Relaxed structures from a DFT study of As on Ge's site at the 90° Shockley partial in Ge (Fd-3m)

They can include metastable forms and reference structures, such as a clean host or a free molecule. Learned potentials proposed many of the starting structures, and made any amorphous part.

The defect in the dipole's cell (AsGe575, charge -1), relaxed in r2SCAN:
576
Lattice="19.6782 -19.7375 0.0104 21.9969 19.7375 -0.0297 0 0 16.0607" pbc="T T T"
Ge 20.508 -16.858 0.023
Ge 22.788 -16.023 0.018
Ge 15.747 -13.554 0.015
Ge 22.693 -13.567 0.011
Ge 18.062 -12.731 0.015
Ge 24.969 -12.705 0.006
Ge 11.009 -10.303 0.018
Ge 18.023 -10.264 0.01
Ge 24.932 -10.268 0
Ge 20.342 -9.448 0.006
Ge 20.367 -6.986 0.005
Ge 29.53 -6.262 0.002
Ge 8.609 -6.151 0.012
Ge 15.728 -6.156 0.002
Ge 22.688 -6.165 -0.002
Ge 29.527 -3.847 0.01
Ge 8.524 -3.673 0.002
Ge 15.829 -3.686 0.002
Ge 22.789 -3.703 -0.005
Ge 36.282 -3.735 0.03
Ge 3.825 -2.883 0.027
Ge 18.2 -2.875 -0.001
Ge 18.516 -0.422 0.006
Ge 38.259 -0.421 0.021
Ge 1.135 0.414 0.043
Ge 35.919 0.408 0.017
Ge 7.676 2.916 -0.003
Ge 21.156 2.871 -0.002
Ge 35.54 2.867 0.006
Ge 14.359 3.023 0.016
Ge 30.673 3.497 0.044
Ge 23.509 3.694 -0.003
Ge 37.846 3.718 -0.005
Ge 16.661 3.772 0.002
Ge 30.675 6.023 0.021
Ge 16.719 6.21 0.004
Ge 23.614 6.157 -0.004
Ge 33.011 6.928 -0.002
Ge 19.025 7.015 -0.003
Ge 25.96 6.96 -0.002
Ge 25.984 9.431 -0.003
Ge 19.041 9.465 0.002
Ge 28.32 10.242 0.009
Ge 14.448 10.273 0.015
Ge 21.347 10.285 -0.005
Ge 14.411 12.709 0.043
Ge 21.307 12.743 -0.002
Ge 28.289 12.724 -0.002
Ge 16.69 13.554 0.011
Ge 23.615 13.561 -0.006
Ge 23.516 16.022 -0.004
Ge 18.871 16.853 0.008
Ge 31.785 -2.982 0.107
Ge 3.499 -0.418 0.089
Ge 7.951 0.447 0.076
As 31.313 -0.561 0.285
Ge 13.922 0.645 0.274
Ge 11.604 0.651 1.307
Ge 11.044 3.004 1.842
Ge 12.194 -6.085 1.945
Ge 12.229 -3.579 1.877
Ge 24.32 0.398 1.939
Ge 8.718 7.069 1.936
Ge 17.054 -16.843 2.034
Ge 19.347 -16.013 2.032
Ge 19.238 -13.557 2.023
Ge 26.126 -13.528 1.999
Ge 14.553 -12.745 2.026
Ge 21.537 -12.737 2.016
Ge 14.525 -10.265 2.014
Ge 21.494 -10.282 2.012
Ge 28.374 -10.246 1.978
Ge 23.792 -9.455 2.01
Ge 30.69 -9.49 1.999
Ge 9.84 -9.445 2.027
Ge 16.857 -9.441 2.022
Ge 30.669 -7.073 2.002
Ge 16.88 -6.967 2.023
Ge 23.807 -7.009 2.006
Ge 9.842 -6.934 2.015
Ge 19.221 -6.159 2.017
Ge 26.108 -6.202 1.996
Ge 26.183 -3.763 1.991
Ge 5.03 -3.696 2.039
Ge 19.324 -3.693 2.019
Ge 28.467 -2.951 2.003
Ge 21.671 -2.871 2.006
Ge 35.149 -2.899 2.044
Ge 7.351 -2.831 2.047
Ge 14.673 -2.815 1.987
Ge 29.026 -0.566 1.97
Ge 21.952 -0.415 1.993
Ge 34.804 -0.448 2.039
Ge 17.487 0.428 2.037
Ge 39.38 0.431 2.009
Ge 24.668 2.849 1.99
Ge 4.268 2.884 2.019
Ge 17.72 2.886 2.013
Ge 27.071 3.625 1.978
Ge 20.043 3.709 2.008
Ge 34.295 3.651 2.016
Ge 6.512 3.767 1.982
Ge 13.273 3.902 1.996
Ge 27.137 6.106 1.991
Ge 34.226 6.129 2.006
Ge 20.146 6.168 2.005
Ge 13.299 6.308 2.007
Ge 29.506 6.886 2.027
Ge 15.606 7.048 2.01
Ge 22.469 6.992 2.002
Ge 29.515 9.399 2.011
Ge 15.602 9.479 2.018
Ge 22.497 9.455 2.004
Ge 17.896 10.295 2.008
Ge 24.822 10.272 2.002
Ge 17.852 12.74 2.011
Ge 24.791 12.741 2.004
Ge 20.143 13.565 2.006
Ge 27.114 13.57 2.005
Ge 20.041 16.017 2.006
Ge 22.324 16.848 2.002
Ge 22.023 19.313 2.009
Ge 32.942 -6.217 2.06
Ge 32.903 -3.777 2.112
Ge 15.174 -0.383 2.084
Ge 4.671 0.432 2.097
Ge 31.97 2.734 2.061
Ge 7.085 -0.358 2.202
Ge 32.413 0.282 2.332
Ge 11.738 -0.356 3.61
Ge 27.691 0.328 3.834
Ge 11.126 -2.766 3.912
Ge 9.889 3.856 3.864
Ge 9.874 6.279 3.92
Ge 20.518 -16.851 4.041
Ge 22.796 -16.012 4.037
Ge 15.757 -13.555 4.033
Ge 22.693 -13.561 4.026
Ge 18.07 -12.732 4.032
Ge 24.978 -12.731 4.017
Ge 11.008 -10.307 4.033
Ge 18.03 -10.269 4.026
Ge 24.934 -10.289 4.013
Ge 20.348 -9.452 4.021
Ge 27.225 -9.471 3.995
Ge 13.336 -9.427 4.013
Ge 20.373 -6.992 4.019
Ge 27.22 -7.047 4.001
Ge 13.347 -6.923 3.989
Ge 29.528 -6.314 4.008
Ge 22.69 -6.165 4.014
Ge 8.679 -6.062 4.033
Ge 15.709 -6.127 4.028
Ge 29.528 -3.917 3.982
Ge 22.791 -3.708 4.011
Ge 36.304 -3.734 4.036
Ge 15.782 -3.645 4.036
Ge 8.666 -3.539 4.027
Ge 3.796 -2.892 4.037
Ge 18.176 -2.859 4.028
Ge 25.111 -2.889 3.995
Ge 3.477 -0.426 4.045
Ge 25.362 -0.435 3.967
Ge 38.301 -0.415 4.021
Ge 1.149 0.422 4.028
Ge 20.859 0.419 4.033
Ge 35.97 0.42 3.986
Ge 28.197 2.755 3.996
Ge 14.294 2.911 3.98
Ge 21.167 2.873 4.012
Ge 35.552 2.87 4.02
Ge 7.624 3.015 4.017
Ge 16.606 3.719 4.015
Ge 23.521 3.694 3.995
Ge 37.856 3.721 4.014
Ge 30.675 6 4.042
Ge 16.697 6.174 4.015
Ge 23.625 6.162 4.002
Ge 33.009 6.922 4.015
Ge 19.007 6.992 4.01
Ge 25.974 6.968 3.994
Ge 12.162 7.076 4.012
Ge 19.03 9.445 4.01
Ge 26.003 9.448 4.002
Ge 12.15 9.495 4.017
Ge 14.454 10.281 4.024
Ge 21.337 10.273 4.012
Ge 28.345 10.276 4.007
Ge 14.425 12.712 4.043
Ge 21.298 12.731 4.012
Ge 28.337 12.777 4.005
Ge 16.703 13.556 4.02
Ge 23.604 13.551 4.01
Ge 23.498 16.01 4.009
Ge 18.891 16.855 4.016
Ge 31.758 -3.013 4.14
Ge 18.49 -0.405 4.088
Ge 14.032 0.448 4.063
Ge 30.682 3.461 4.068
Ge 8.05 0.626 4.305
Ge 31.284 -0.626 4.471
Ge 10.359 0.641 5.347
Ge 28.942 -0.601 5.684
Ge 10.925 2.983 5.872
Ge 19.239 -13.558 6.043
Ge 26.125 -13.512 6.04
Ge 14.559 -12.738 6.036
Ge 21.54 -12.735 6.038
Ge 14.528 -10.26 6.019
Ge 21.497 -10.278 6.032
Ge 28.383 -10.258 5.997
Ge 23.799 -9.451 6.021
Ge 30.683 -9.458 6.032
Ge 9.837 -9.449 6.038
Ge 16.86 -9.443 6.029
Ge 16.886 -6.974 6.025
Ge 23.817 -7.001 6.021
Ge 30.672 -7.038 6.035
Ge 9.839 -6.943 6.037
Ge 19.226 -6.164 6.025
Ge 26.122 -6.191 6.009
Ge 12.186 -6.091 6.013
Ge 26.193 -3.75 6.003
Ge 5.012 -3.718 6.034
Ge 19.332 -3.702 6.023
Ge 12.214 -3.588 5.988
Ge 28.502 -2.987 5.973
Ge 21.677 -2.873 6.018
Ge 35.162 -2.901 6.034
Ge 7.313 -2.827 6.024
Ge 21.978 -0.421 6.028
Ge 34.934 -0.43 5.999
Ge 24.315 0.415 5.991
Ge 39.422 0.428 6.021
Ge 4.274 2.897 6.035
Ge 17.704 2.881 6.027
Ge 24.653 2.866 6.005
Ge 13.235 3.746 5.997
Ge 20.038 3.703 6.016
Ge 27.041 3.657 5.984
Ge 34.321 3.664 6.04
Ge 6.523 3.791 6.046
Ge 27.123 6.13 6.004
Ge 34.237 6.139 6.022
Ge 13.268 6.192 6.003
Ge 20.142 6.165 6.018
Ge 29.487 6.916 6.017
Ge 8.733 7.048 5.955
Ge 15.571 7.007 6.02
Ge 22.47 6.983 6.012
Ge 22.496 9.446 6.016
Ge 29.506 9.417 6.014
Ge 15.585 9.451 6.029
Ge 17.888 10.265 6.017
Ge 24.821 10.258 6.012
Ge 17.855 12.711 6.015
Ge 24.785 12.726 6.013
Ge 20.142 13.558 6.021
Ge 27.105 13.551 6.012
Ge 20.05 16.014 6.022
Ge 22.335 16.849 6.022
Ge 22.082 19.322 6.028
Ge 17.048 -16.85 6.058
Ge 19.344 -16.018 6.053
Ge 32.967 -6.245 6.072
Ge 32.935 -3.822 6.106
Ge 14.626 -2.812 6.069
Ge 6.803 -0.388 6.133
Ge 4.501 0.428 6.079
Ge 17.313 0.436 6.096
Ge 32.01 2.753 6.107
Ge 14.889 -0.343 6.204
Ge 32.607 0.326 6.334
Ge 10.225 -0.39 7.625
Ge 27.932 0.336 7.804
Ge 10.844 -2.804 7.92
Ge 25.505 -0.431 7.942
Ge 9.891 3.842 7.912
Ge 15.741 -13.561 8.05
Ge 22.703 -13.557 8.044
Ge 18.059 -12.733 8.05
Ge 24.979 -12.691 8.039
Ge 11.007 -10.301 8.049
Ge 18.022 -10.266 8.043
Ge 24.948 -10.249 8.032
Ge 13.342 -9.454 8.028
Ge 20.343 -9.447 8.038
Ge 27.248 -9.43 8.004
Ge 13.372 -6.966 8.004
Ge 20.37 -6.984 8.037
Ge 27.263 -6.99 8.016
Ge 15.725 -6.157 8.034
Ge 22.693 -6.161 8.029
Ge 29.568 -6.185 8.034
Ge 8.607 -6.149 8.042
Ge 36.309 -3.783 8.019
Ge 8.522 -3.672 8.033
Ge 15.826 -3.687 8.034
Ge 22.799 -3.7 8.027
Ge 29.597 -3.739 8.029
Ge 18.197 -2.875 8.031
Ge 25.131 -2.875 8.009
Ge 18.516 -0.421 8.039
Ge 38.345 -0.429 8.026
Ge 20.852 0.421 8.015
Ge 36.036 0.381 7.995
Ge 28.212 2.798 7.972
Ge 35.534 2.822 8.05
Ge 7.676 2.915 8.028
Ge 21.158 2.874 8.026
Ge 14.359 3.022 8.045
Ge 30.631 3.566 8.031
Ge 23.512 3.695 8.016
Ge 37.835 3.711 8.04
Ge 16.66 3.777 8.031
Ge 30.657 6.068 8.027
Ge 16.717 6.217 8.031
Ge 23.615 6.158 8.023
Ge 9.866 6.263 7.964
Ge 33 6.931 8.021
Ge 12.165 7.039 8.005
Ge 19.025 7.016 8.027
Ge 25.962 6.957 8.018
Ge 25.984 9.428 8.024
Ge 12.156 9.459 8.011
Ge 19.04 9.466 8.03
Ge 28.32 10.237 8.027
Ge 14.453 10.264 8.043
Ge 21.348 10.282 8.026
Ge 21.308 12.739 8.029
Ge 28.289 12.721 8.023
Ge 16.71 13.52 8.02
Ge 23.616 13.557 8.026
Ge 23.518 16.018 8.029
Ge 18.886 16.839 8.027
Ge 20.52 -16.853 8.062
Ge 22.797 -16.015 8.053
Ge 3.826 -2.886 8.06
Ge 3.514 -0.419 8.134
Ge 1.16 0.418 8.1
Ge 7.947 0.446 8.109
Ge 14.423 12.695 8.07
Ge 31.908 -2.983 8.157
Ge 13.92 0.645 8.304
Ge 32.47 -0.638 8.651
Ge 11.602 0.651 9.336
Ge 34.756 -0.622 9.802
Ge 12.227 -3.578 9.907
Ge 11.045 3.003 9.872
Ge 26.128 -13.528 10.03
Ge 21.54 -12.731 10.048
Ge 14.5 -10.298 10.044
Ge 21.502 -10.273 10.042
Ge 28.374 -10.248 10.008
Ge 30.686 -9.492 10.024
Ge 23.804 -9.437 10.04
Ge 30.671 -7.073 10.027
Ge 23.828 -6.986 10.036
Ge 9.839 -6.932 10.045
Ge 19.213 -6.167 10.046
Ge 26.136 -6.166 10.024
Ge 12.192 -6.084 9.976
Ge 19.319 -3.699 10.047
Ge 26.224 -3.713 10.022
Ge 35.204 -3.011 10.048
Ge 21.668 -2.872 10.032
Ge 28.537 -2.911 10.049
Ge 14.67 -2.814 10.018
Ge 21.961 -0.417 10.017
Ge 28.77 -0.446 9.953
Ge 24.337 0.403 9.962
Ge 17.722 2.89 10.042
Ge 24.661 2.856 10.017
Ge 34.171 3.527 10.036
Ge 27.059 3.632 10.01
Ge 20.047 3.712 10.038
Ge 6.515 3.767 10.015
Ge 13.274 3.9 10.026
Ge 34.161 6.049 10.026
Ge 27.132 6.114 10.021
Ge 20.146 6.172 10.037
Ge 13.3 6.304 10.036
Ge 15.606 7.048 10.042
Ge 22.472 6.991 10.033
Ge 8.718 7.068 9.966
Ge 29.508 9.412 10.038
Ge 22.498 9.454 10.037
Ge 17.898 10.291 10.041
Ge 24.824 10.266 10.034
Ge 17.853 12.735 10.044
Ge 24.791 12.736 10.037
Ge 20.143 13.559 10.038
Ge 27.115 13.563 10.036
Ge 20.039 16.01 10.037
Ge 22.322 16.845 10.035
Ge 17.053 -16.853 10.066
Ge 19.346 -16.015 10.065
Ge 19.239 -13.557 10.054
Ge 14.505 -12.796 10.054
Ge 16.838 -9.462 10.052
Ge 9.836 -9.442 10.057
Ge 16.869 -6.982 10.053
Ge 32.959 -6.282 10.116
Ge 5.03 -3.702 10.072
Ge 7.35 -2.833 10.08
Ge 15.173 -0.382 10.114
Ge 4.675 0.431 10.14
Ge 17.485 0.431 10.066
Ge 39.369 0.42 10.056
Ge 31.705 2.758 10.114
Ge 4.273 2.883 10.053
Ge 29.495 6.907 10.053
Ge 15.603 9.477 10.053
Ge 22.018 19.309 10.055
Ge 32.944 -3.865 10.16
Ge 7.087 -0.36 10.239
Ge 31.068 0.355 10.361
Ge 11.739 -0.357 11.64
Ge 11.125 -2.765 11.943
Ge 35.736 0.351 11.922
Ge 9.89 3.853 11.894
Ge 9.874 6.276 11.949
Ge 24.979 -12.73 12.047
Ge 24.936 -10.286 12.043
Ge 20.339 -9.46 12.049
Ge 27.227 -9.465 12.023
Ge 13.331 -9.43 12.042
Ge 20.368 -6.998 12.046
Ge 27.222 -7.038 12.032
Ge 13.346 -6.925 12.018
Ge 29.531 -6.305 12.029
Ge 22.686 -6.166 12.041
Ge 29.551 -3.901 12.038
Ge 22.789 -3.708 12.035
Ge 25.11 -2.886 12.026
Ge 25.346 -0.429 12.011
Ge 38.16 -0.432 12.002
Ge 27.671 0.355 11.975
Ge 35.486 2.826 12.022
Ge 14.296 2.912 12.01
Ge 21.17 2.873 12.043
Ge 7.626 3.013 12.048
Ge 16.608 3.72 12.046
Ge 23.526 3.692 12.034
Ge 37.81 3.683 12.028
Ge 16.698 6.175 12.047
Ge 23.627 6.16 12.037
Ge 32.997 6.92 12.042
Ge 19.007 6.996 12.045
Ge 25.978 6.961 12.036
Ge 12.162 7.071 12.039
Ge 26.004 9.443 12.038
Ge 12.149 9.488 12.042
Ge 19.028 9.451 12.049
Ge 21.336 10.273 12.045
Ge 28.345 10.273 12.046
Ge 21.295 12.732 12.048
Ge 28.337 12.774 12.04
Ge 23.601 13.549 12.043
Ge 23.493 16.008 12.042
Ge 18.884 16.853 12.045
Ge 20.519 -16.854 12.071
Ge 22.796 -16.013 12.067
Ge 15.729 -13.585 12.056
Ge 22.693 -13.562 12.055
Ge 18.049 -12.751 12.057
Ge 11.004 -10.308 12.059
Ge 18.019 -10.284 12.053
Ge 8.678 -6.063 12.065
Ge 15.707 -6.129 12.057
Ge 36.312 -3.759 12.088
Ge 15.78 -3.647 12.064
Ge 8.665 -3.541 12.058
Ge 3.793 -2.896 12.07
Ge 18.173 -2.859 12.056
Ge 3.467 -0.43 12.084
Ge 18.492 -0.405 12.113
Ge 1.133 0.418 12.072
Ge 14.032 0.449 12.093
Ge 20.864 0.419 12.06
Ge 28.163 2.791 12.057
Ge 30.645 6.067 12.096
Ge 14.456 10.261 12.07
Ge 14.428 12.686 12.104
Ge 16.702 13.536 12.063
Ge 31.778 -2.99 12.157
Ge 30.604 3.565 12.152
Ge 8.056 0.625 12.338
Ge 31.215 -0.635 12.638
Ge 10.364 0.641 13.378
Ge 28.922 -0.641 13.817
Ge 10.926 2.983 13.903
Ge 14.525 -10.265 14.046
Ge 28.379 -10.263 14.024
Ge 23.791 -9.459 14.049
Ge 23.805 -7.011 14.049
Ge 26.107 -6.203 14.039
Ge 12.187 -6.092 14.042
Ge 26.166 -3.764 14.039
Ge 19.33 -3.703 14.049
Ge 12.216 -3.588 14.017
Ge 28.472 -3.03 14.024
Ge 21.675 -2.874 14.045
Ge 24.312 0.41 14.045
Ge 39.303 0.409 14.03
Ge 13.236 3.748 14.027
Ge 20.039 3.701 14.048
Ge 34.229 6.139 14.047
Ge 13.268 6.193 14.034
Ge 20.143 6.164 14.049
Ge 8.732 7.044 13.983
Ge 22.471 6.982 14.045
Ge 22.496 9.445 14.048
Ge 24.821 10.258 14.045
Ge 24.785 12.726 14.045
Ge 27.106 13.55 14.045
Ge 22.008 19.316 14.046
Ge 17.025 -16.859 14.07
Ge 19.327 -16.03 14.072
Ge 19.227 -13.569 14.067
Ge 26.124 -13.515 14.068
Ge 14.553 -12.744 14.061
Ge 21.53 -12.744 14.064
Ge 21.489 -10.286 14.059
Ge 9.837 -9.451 14.07
Ge 30.681 -9.468 14.054
Ge 16.857 -9.447 14.057
Ge 30.661 -7.052 14.059
Ge 16.884 -6.977 14.052
Ge 9.84 -6.944 14.067
Ge 19.224 -6.166 14.052
Ge 32.947 -6.233 14.113
Ge 32.902 -3.801 14.145
Ge 5.013 -3.72 14.065
Ge 35.143 -2.918 14.082
Ge 7.313 -2.829 14.055
Ge 14.627 -2.812 14.098
Ge 34.866 -0.463 14.061
Ge 21.976 -0.421 14.057
Ge 4.504 0.427 14.107
Ge 17.314 0.435 14.124
Ge 31.989 2.771 14.122
Ge 4.274 2.895 14.063
Ge 17.706 2.88 14.057
Ge 24.65 2.861 14.052
Ge 27.038 3.648 14.067
Ge 34.306 3.664 14.055
Ge 6.523 3.789 14.075
Ge 27.124 6.124 14.056
Ge 29.483 6.926 14.091
Ge 15.573 7.001 14.056
Ge 15.587 9.442 14.072
Ge 29.504 9.422 14.065
Ge 17.884 10.273 14.059
Ge 17.846 12.722 14.068
Ge 20.134 13.565 14.056
Ge 20.037 16.024 14.06
Ge 22.325 16.851 14.054
Ge 6.806 -0.389 14.164
Ge 14.889 -0.343 14.233
Ge 32.572 0.354 14.375
Ge 10.229 -0.391 15.655
Ge 10.847 -2.805 15.95
Ge 9.891 3.843 15.942
Ge 27.23 -9.459 16.032
Ge 13.374 -6.965 16.032
Ge 27.226 -7.03 16.047
Ge 25.113 -2.88 16.047
Ge 25.501 -0.436 16
Ge 27.93 0.255 15.971
Ge 20.85 0.418 16.046
Ge 28.228 2.734 16.034
Ge 9.866 6.265 15.994
Ge 12.164 7.042 16.035
Ge 12.153 9.462 16.041
Ge 13.346 -9.453 16.057
